Relaxed structures: Pm-3m LaCd(100) on Pnma NiGe(001)

6 cells of LaCd(100) on 5 of NiGe(001), with [012] along [120]; the film is strained by +1.5% and −1.9% in the plane and +0.5% along its normal. The learned potential PET-MAD placed the film on the substrate, for up to three pairs of terminations. DFT then relaxed up to 6 Å on each side of the interface, with the rest of the substrate held and the rest of the film rigid, and the same atoms of each slab alone.

The interface (18 Cd, 40 Ge, 18 La and 40 Ni atoms), relaxed in r2SCAN+rVV10:
116
Lattice="-6.8514 5.3152 0 -3.4257 -10.6304 0 0 0 35.84" pbc="T T F"
Ge -9.416 -3.696 6.999
Ge -5.99 -3.696 6.999
Ge -2.564 -3.696 6.999
Ge -5.99 1.619 6.999
Ge -2.564 1.619 6.999
Ni -7.705 -5.191 7.549
Ni -4.279 -5.191 7.549
Ni -7.705 0.124 7.549
Ni -4.279 0.124 7.549
Ni -0.854 0.124 7.549
Ni -4.279 -7.92 8.129
Ni -7.705 -2.604 8.129
Ni -4.279 -2.604 8.129
Ni -0.854 -2.604 8.129
Ni -4.279 2.711 8.129
Ge -5.992 -6.343 8.651
Ge -2.566 -6.343 8.651
Ge -5.992 -1.028 8.651
Ge -2.566 -1.028 8.651
Ge -5.992 4.287 8.651
Ge -4.279 -9.579 9.757
Ge -7.705 -4.264 9.757
Ge -4.279 -4.264 9.757
Ge -7.705 1.052 9.757
Ge -4.279 1.052 9.757
Ni -5.994 -7.984 10.328
Ni -9.419 -2.668 10.328
Ni -5.994 -2.668 10.328
Ni -2.568 -2.668 10.328
Ni -5.994 2.647 10.328
Ni -9.418 -5.35 10.976
Ni -5.992 -5.35 10.976
Ni -2.567 -5.35 10.976
Ni -5.992 -0.034 10.976
Ni -2.567 -0.034 10.976
Ge -7.707 -6.953 11.61
Ge -4.281 -6.953 11.61
Ge -7.707 -1.638 11.61
Ge -4.281 -1.638 11.61
Ge -0.856 -1.638 11.61
Ge -6 -3.69 12.583
Ge -2.567 -3.652 12.597
Ge -5.939 1.616 12.605
Ge -2.571 1.621 12.604
Ge -9.429 -3.725 12.659
Ni -4.298 -5.281 13.155
Ni -7.716 0.056 13.186
Ni -7.683 -5.315 13.277
Ni -4.216 0.003 13.301
Ni -0.895 -0.009 13.334
Ni -7.663 -2.67 13.844
Ni -7.647 2.726 13.774
Ni -4.335 -7.982 13.889
Ni -4.313 -2.585 13.861
Ni -4.27 2.674 13.909
Ge -2.569 -6.366 14.41
Ge -6.037 -0.994 14.462
Ge -5.981 -6.371 14.618
Ge -5.966 4.268 14.596
Ge -2.552 -1.125 14.675
Ge -4.207 -4.334 15.354
Ge -4.452 -9.553 15.635
Ge -7.625 -4.295 15.627
Ge -4.39 0.941 15.609
Ge -7.715 1.459 15.655
Ni -9.447 -2.838 15.838
Ni -5.906 -2.676 16.073
Ni -6.329 -8.02 16.278
Ni -5.747 2.736 16.415
Ni -2.411 -5.343 16.538
Ni -2.878 -2.683 16.489
Ni -6.337 -0.098 16.659
Ni -9.476 -5.301 16.773
Ni -5.772 -5.244 16.762
Ni -2.571 -0.099 16.911
Ge -7.957 -1.809 17.237
Ge -0.857 -1.695 17.469
Ge -4.596 -1.342 17.554
Ge -7.474 -6.463 17.748
Ge -3.895 -4.406 18.101
La -4.227 -7.541 18.166
La -4.346 1.406 18.899
La -7.8 0.697 18.958
La -6.543 -3.544 19.135
La -9.694 -5.543 19.605
La -2.833 -1.857 19.81
Cd -6.765 -6.536 20.925
Cd -3.802 -4.905 20.965
Cd -9.072 -2.415 21.037
Cd -1.918 1.226 21.174
Cd -5.585 -0.787 21.313
Cd -6.903 2.495 21.509
La -6.317 -3.662 23.013
La -9.588 -5.301 23.076
La -2.863 -1.875 23.104
La -4.539 -7.056 23.238
La -8.084 -0.074 23.164
La -4.431 1.697 23.184
Cd -7.104 -6.255 25.135
Cd -3.678 -4.484 25.135
Cd -8.817 -2.712 25.135
Cd -5.391 -0.94 25.135
Cd -1.966 0.832 25.135
Cd -7.104 2.603 25.135
La -4.539 -7.154 27.104
La -9.677 -5.382 27.104
La -6.252 -3.611 27.104
La -2.826 -1.839 27.104
La -7.964 -0.067 27.104
La -4.539 1.705 27.104
Cd -7.106 -6.266 28.935
Cd -3.68 -4.495 28.935
Cd -8.819 -2.723 28.935
Cd -5.393 -0.951 28.935
Cd -1.967 0.82 28.935
Cd -7.106 2.592 28.935

The strained slab of Pm-3m LaCd(100) alone (18 Cd and 18 La atoms), relaxed in r2SCAN+rVV10:
36
Lattice="-6.8514 5.3152 0 -3.4257 -10.6304 0 0 0 23.04" pbc="T T F"
La -4.533 -7.186 6.8
La -9.671 -5.414 6.8
La -6.246 -3.642 6.8
La -2.82 -1.87 6.8
La -7.958 -0.099 6.8
La -4.533 1.673 6.8
Cd -7.102 -6.3 8.551
Cd -3.676 -4.528 8.551
Cd -8.815 -2.756 8.551
Cd -5.389 -0.985 8.551
Cd -1.963 0.787 8.551
Cd -7.102 2.559 8.551
La -4.532 -7.186 10.526
La -9.67 -5.414 10.526
La -6.245 -3.643 10.526
La -2.819 -1.871 10.526
La -7.957 -0.099 10.526
La -4.532 1.673 10.526
Cd -7.102 -6.298 12.479
Cd -3.676 -4.527 12.479
Cd -8.814 -2.755 12.479
Cd -5.389 -0.983 12.479
Cd -1.963 0.789 12.479
Cd -7.102 2.56 12.479
La -4.536 -7.197 14.448
La -9.675 -5.425 14.448
La -6.249 -3.654 14.448
La -2.823 -1.882 14.448
La -7.962 -0.11 14.448
La -4.536 1.662 14.448
Cd -7.103 -6.31 16.279
Cd -3.678 -4.538 16.279
Cd -8.816 -2.766 16.279
Cd -5.39 -0.994 16.279
Cd -1.965 0.777 16.279
Cd -7.103 2.549 16.279

The interface (18 Cd, 40 Ge, 18 La and 40 Ni atoms), relaxed in r2SCAN+rVV10:
116
Lattice="-6.8514 5.3152 0 -3.4257 -10.6304 0 0 0 34.56" pbc="T T F"
Ge -9.416 -3.696 6.697
Ge -5.99 -3.696 6.697
Ge -2.564 -3.696 6.697
Ge -5.99 1.619 6.697
Ge -2.564 1.619 6.697
Ni -7.705 -5.191 7.247
Ni -4.279 -5.191 7.247
Ni -7.705 0.124 7.247
Ni -4.279 0.124 7.247
Ni -0.854 0.124 7.247
Ni -4.279 -7.92 7.826
Ni -7.705 -2.604 7.826
Ni -4.279 -2.604 7.826
Ni -0.854 -2.604 7.826
Ni -4.279 2.711 7.826
Ge -5.992 -6.343 8.349
Ge -2.566 -6.343 8.349
Ge -5.992 -1.028 8.349
Ge -2.566 -1.028 8.349
Ge -5.992 4.287 8.349
Ge -4.279 -9.579 9.455
Ge -7.705 -4.264 9.455
Ge -4.279 -4.264 9.455
Ge -7.705 1.052 9.455
Ge -4.279 1.052 9.455
Ni -5.994 -7.984 10.025
Ni -9.419 -2.668 10.025
Ni -5.994 -2.668 10.025
Ni -2.568 -2.668 10.025
Ni -5.994 2.647 10.025
Ni -9.418 -5.35 10.674
Ni -5.992 -5.35 10.674
Ni -2.567 -5.35 10.674
Ni -5.992 -0.034 10.674
Ni -2.567 -0.034 10.674
Ge -7.707 -6.953 11.307
Ge -4.281 -6.953 11.307
Ge -7.707 -1.638 11.307
Ge -4.281 -1.638 11.307
Ge -0.856 -1.638 11.307
Ge -9.372 -3.674 12.295
Ge -5.952 -3.696 12.307
Ge -2.559 -3.708 12.309
Ge -6.018 1.645 12.298
Ge -2.598 1.651 12.295
Ni -7.684 0.001 12.95
Ni -4.33 0.032 12.925
Ni -0.845 0.064 12.877
Ni -7.666 -5.288 12.957
Ni -4.261 -5.317 12.972
Ni -4.261 -7.881 13.503
Ni -7.653 -2.679 13.591
Ni -4.259 -2.668 13.585
Ni -0.874 -2.623 13.553
Ni -4.313 2.697 13.575
Ge -2.569 -0.977 14.142
Ge -6.003 4.331 14.191
Ge -5.995 -6.383 14.261
Ge -2.511 -6.389 14.268
Ge -5.989 -1.072 14.252
Ge -4.349 -9.471 15.082
Ge -4.353 0.956 15.22
Ge -4.16 -4.403 15.274
Ge -7.749 1.181 15.293
Ge -7.667 -4.274 15.369
Ni -2.723 -2.586 15.769
Ni -5.929 2.68 15.811
Ni -6.251 -8.047 15.888
Ni -9.404 -2.744 15.898
Ni -5.694 -2.704 15.911
Ni -5.886 -5.495 16.449
Ni -9.664 -5.324 16.387
Ni -2.43 -0.035 16.358
Ni -2.367 -5.483 16.506
Ni -6.205 -0.116 16.456
Ge -7.798 -6.641 17.089
Ge -7.565 -1.987 17.144
Ge -0.879 -1.735 17.186
Ge -4.238 -1.224 17.223
Cd -4.478 -8.884 17.765
Ge -4.134 -6.164 17.905
Cd -4.921 1.474 18.209
Cd -2.998 -3.329 18.272
Cd -6.099 -3.997 18.533
Cd -7.747 0.235 18.666
Cd -9.429 -5.76 19.061
La -6.437 -6.989 19.829
La -9.061 -2.705 19.786
La -2.278 -0.269 19.798
La -5.382 -1.294 20.103
La -3.665 -4.85 20.846
La -6.926 2.281 20.809
Cd -6.626 -3.992 21.915
Cd -9.498 -5.421 21.975
Cd -4.249 1.17 22.217
Cd -4.458 -7.855 22.282
Cd -7.829 -0.686 22.283
Cd -2.825 -2.165 22.391
La -7.035 -6.739 24.177
La -3.61 -4.967 24.177
La -8.748 -3.195 24.177
La -5.322 -1.423 24.177
La -1.897 0.348 24.177
La -7.035 2.12 24.177
Cd -4.464 -7.627 26.202
Cd -6.176 -4.083 26.202
Cd -2.751 -2.312 26.202
Cd -7.889 -0.54 26.202
Cd -4.464 1.232 26.202
Cd -6.176 4.775 26.202
La -7.034 -6.745 27.967
La -3.608 -4.973 27.967
La -8.747 -3.202 27.967
La -5.321 -1.43 27.967
La -1.895 0.342 27.967
La -7.034 2.114 27.967

The strained slab of Pm-3m LaCd(100) alone (18 Cd and 18 La atoms), relaxed in r2SCAN+rVV10:
36
Lattice="-6.8514 5.3152 0 -3.4257 -10.6304 0 0 0 23.04" pbc="T T F"
Cd -4.533 1.258 6.647
Cd -6.248 4.768 6.647
Cd -4.524 -7.589 6.652
Cd -6.228 -4.069 6.653
Cd -2.82 -2.306 6.654
Cd -7.977 -0.534 6.653
La -7.101 -6.726 8.568
La -3.675 -4.953 8.579
La -8.816 -3.196 8.563
La -5.391 -1.407 8.563
La -1.961 0.364 8.558
La -7.102 2.125 8.569
Cd -4.532 -7.614 10.577
Cd -6.248 -4.062 10.577
Cd -2.818 -2.286 10.575
Cd -7.957 -0.535 10.577
Cd -4.529 1.247 10.575
Cd -6.25 4.785 10.575
La -7.102 -6.726 12.501
La -3.677 -4.954 12.501
La -8.815 -3.182 12.501
La -5.389 -1.41 12.501
La -1.964 0.361 12.501
La -7.102 2.133 12.501
Cd -4.531 -7.614 14.525
Cd -6.243 -4.071 14.525
Cd -2.818 -2.299 14.525
Cd -7.956 -0.527 14.525
Cd -4.531 1.245 14.525
Cd -6.243 4.788 14.525
La -7.101 -6.732 16.29
La -3.675 -4.96 16.29
La -8.813 -3.189 16.29
La -5.388 -1.417 16.29
La -1.962 0.355 16.29
La -7.101 2.126 16.29
